Relaxed structures: Bi8Se3

In Bi8Se3, one Se atom in 9 (6-fold site) was replaced by S or Br. All runs used one cell of 33 atoms, in which the atoms and the lattice relaxed.

Bi8Se3 (C2/m), relaxed in rVV10 (our DFT code):
{"group": "C2/m", "cell": {"a": 7.738, "b": 4.455, "c": 21.662, "beta": 97.52}, "sites": [["Bi", "4i", 0.0472, 0.5, 0.6589], ["Bi", "4i", 0.0891, 0, 0.2607], ["Bi", "4i", 0.1372, 0.5, 0.9158], ["Bi", "4i", 0.182, 0, 0.54], ["Se", "2a", 0, 0, 0], ["Se", "4i", 0.2234, 0.5, 0.1539]]}

Bi8Se3 (C2/m), relaxed in optPBE-vdW (VASP):
{"group": "C2/m", "cell": {"a": 7.703, "b": 4.427, "c": 22.042, "beta": 97.45}, "sites": [["Bi", "4i", 0.0471, 0.5, 0.6604], ["Bi", "4i", 0.0899, 0, 0.2613], ["Bi", "4i", 0.1371, 0.5, 0.9169], ["Bi", "4i", 0.1817, 0, 0.5391], ["Se", "2a", 0, 0, 0], ["Se", "4i", 0.2228, 0.5, 0.1513]]}

S substituting for Se (6-fold site) in Bi8Se3 (C2/m), 1 in 9, relaxed in rVV10 (our DFT code):
{"group": "C2/m", "cell": {"a": 7.722, "b": 13.342, "c": 21.615, "beta": 97.49}, "sites": [["Bi", "4i", 0.0482, 0.5, 0.6598], ["Bi", "4i", 0.0884, 0, 0.2596], ["Bi", "4i", 0.1426, 0.5, 0.9178], ["Bi", "4i", 0.1818, 0, 0.5402], ["Bi", "8j", 0.0476, 0.1666, 0.6596], ["Bi", "8j", 0.0887, 0.3333, 0.2598], ["Bi", "8j", 0.1354, 0.1643, 0.9178], ["Bi", "8j", 0.182, 0.3334, 0.5401], ["S", "2a", 0, 0, 0], ["Se", "4g", 0, 0.3334, 0], ["Se", "4i", 0.2189, 0.5, 0.1522], ["Se", "8j", 0.2244, 0.1685, 0.1522]]}

S substituting for Se (6-fold site) in Bi8Se3 (C2/m), 1 in 9, relaxed in optPBE-vdW (VASP):
{"group": "C2/m", "cell": {"a": 7.685, "b": 13.256, "c": 22.018, "beta": 97.41}, "sites": [["Bi", "4i", 0.0479, 0.5, 0.6612], ["Bi", "4i", 0.0893, 0, 0.2602], ["Bi", "4i", 0.1424, 0.5, 0.9188], ["Bi", "4i", 0.1816, 0, 0.5392], ["Bi", "8j", 0.0472, 0.1666, 0.661], ["Bi", "8j", 0.0898, 0.3333, 0.2604], ["Bi", "8j", 0.1356, 0.1644, 0.9188], ["Bi", "8j", 0.1817, 0.3333, 0.5392], ["S", "2a", 0, 0, 0], ["Se", "4g", 0, 0.3333, 0], ["Se", "4i", 0.2184, 0.5, 0.1496], ["Se", "8j", 0.2239, 0.1685, 0.1496]]}

S substituting for Se (6-fold site) in Bi8Se3 (C2/m), 1 in 9, relaxed in r2SCAN+D3(BJ) (our DFT code):
{"group": "C2/m", "cell": {"a": 7.557, "b": 13.039, "c": 21.675, "beta": 97.31}, "sites": [["Bi", "4i", 0.0484, 0.5, 0.6611], ["Bi", "4i", 0.0894, 0, 0.2603], ["Bi", "4i", 0.1426, 0.5, 0.919], ["Bi", "4i", 0.1813, 0, 0.5392], ["Bi", "8j", 0.0478, 0.1666, 0.661], ["Bi", "8j", 0.0897, 0.3333, 0.2605], ["Bi", "8j", 0.1358, 0.1644, 0.919], ["Bi", "8j", 0.1815, 0.3334, 0.5391], ["S", "2a", 0, 0, 0], ["Se", "4g", 0, 0.3333, 0], ["Se", "4i", 0.2174, 0.5, 0.1489], ["Se", "8j", 0.2231, 0.1685, 0.149]]}

S substituting for Se (6-fold site) in Bi8Se3 (C2/m), 1 in 9, relaxed in HSE06+D3(BJ) (our DFT code) (doubtful):
{"group": "C2/m", "cell": {"a": 7.449, "b": 12.905, "c": 20.811, "beta": 96.72}, "sites": [["Bi", "4i", 0.0548, 0.5, 0.6586], ["Bi", "4i", 0.0857, 0, 0.2596], ["Bi", "4i", 0.1447, 0.5, 0.9178], ["Bi", "4i", 0.1799, 0, 0.5405], ["Bi", "8j", 0.0539, 0.1665, 0.6587], ["Bi", "8j", 0.0858, 0.3334, 0.26], ["Bi", "8j", 0.1371, 0.1641, 0.9178], ["Bi", "8j", 0.18, 0.3334, 0.5404], ["S", "2a", 0, 0, 0], ["Se", "4g", 0, 0.3333, 0], ["Se", "4i", 0.2124, 0.5, 0.1523], ["Se", "8j", 0.2189, 0.1688, 0.1523]]}

Br substituting for Se (6-fold site) in Bi8Se3 (C2/m), 1 in 9, relaxed in rVV10 (our DFT code):
{"group": "C2/m", "cell": {"a": 7.74, "b": 13.565, "c": 21.583, "beta": 97.23}, "sites": [["Bi", "4i", 0.0473, 0.5, 0.6584], ["Bi", "4i", 0.0895, 0, 0.2623], ["Bi", "4i", 0.1199, 0.5, 0.9132], ["Bi", "4i", 0.1817, 0, 0.5399], ["Bi", "8j", 0.047, 0.1667, 0.6584], ["Bi", "8j", 0.0885, 0.3335, 0.2619], ["Bi", "8j", 0.1433, 0.1742, 0.9131], ["Bi", "8j", 0.1826, 0.3335, 0.5396], ["Br", "2a", 0, 0, 0], ["Se", "4g", 0, 0.3332, 0], ["Se", "4i", 0.2228, 0.5, 0.154], ["Se", "8j", 0.2246, 0.1671, 0.1542]]}

Br substituting for Se (6-fold site) in Bi8Se3 (C2/m), 1 in 9, relaxed in optPBE-vdW (VASP):
{"group": "C2/m", "cell": {"a": 7.705, "b": 13.445, "c": 22.09, "beta": 96.97}, "sites": [["Bi", "4i", 0.0486, 0.5, 0.6604], ["Bi", "4i", 0.0893, 0, 0.2633], ["Bi", "4i", 0.1197, 0.5, 0.9141], ["Bi", "4i", 0.1808, 0, 0.5387], ["Bi", "8j", 0.0489, 0.1671, 0.6599], ["Bi", "8j", 0.0894, 0.3331, 0.2622], ["Bi", "8j", 0.145, 0.175, 0.9138], ["Bi", "8j", 0.1812, 0.3335, 0.5385], ["Br", "2a", 0, 0, 0], ["Se", "4g", 0, 0.3325, 0], ["Se", "4i", 0.2206, 0.5, 0.1514], ["Se", "8j", 0.2218, 0.1663, 0.1516]]}

Br substituting for Se (6-fold site) in Bi8Se3 (C2/m), 1 in 9, relaxed in r2SCAN+D3(BJ) (our DFT code):
{"group": "C2/m", "cell": {"a": 7.569, "b": 13.321, "c": 21.538, "beta": 96.96}, "sites": [["Bi", "4i", 0.0471, 0.5, 0.6594], ["Bi", "4i", 0.0904, 0, 0.2632], ["Bi", "4i", 0.118, 0.5, 0.9147], ["Bi", "4i", 0.1815, 0, 0.539], ["Bi", "8j", 0.0467, 0.1667, 0.6594], ["Bi", "8j", 0.0895, 0.3334, 0.2628], ["Bi", "8j", 0.1435, 0.1751, 0.9143], ["Bi", "8j", 0.1823, 0.3336, 0.5387], ["Br", "2a", 0, 0, 0], ["Se", "4g", 0, 0.3331, 0], ["Se", "4i", 0.221, 0.5, 0.1508], ["Se", "8j", 0.2241, 0.1676, 0.1511]]}

Br substituting for Se (6-fold site) in Bi8Se3 (C2/m), 1 in 9, relaxed in HSE06+D3(BJ) (our DFT code) (doubtful):
{"group": "C2/m", "cell": {"a": 7.548, "b": 13.05, "c": 20.604, "beta": 97.04}, "sites": [["Bi", "4i", 0.0523, 0.5, 0.6573], ["Bi", "4i", 0.0873, 0, 0.2627], ["Bi", "4i", 0.1226, 0.5, 0.9122], ["Bi", "4i", 0.1799, 0, 0.5404], ["Bi", "8j", 0.053, 0.1669, 0.6573], ["Bi", "8j", 0.087, 0.3333, 0.2619], ["Bi", "8j", 0.1451, 0.1741, 0.9122], ["Bi", "8j", 0.1802, 0.3334, 0.5403], ["Br", "2a", 0, 0, 0], ["Se", "4g", 0, 0.3332, 0], ["Se", "4i", 0.2205, 0.5, 0.155], ["Se", "8j", 0.2173, 0.1655, 0.155]]}
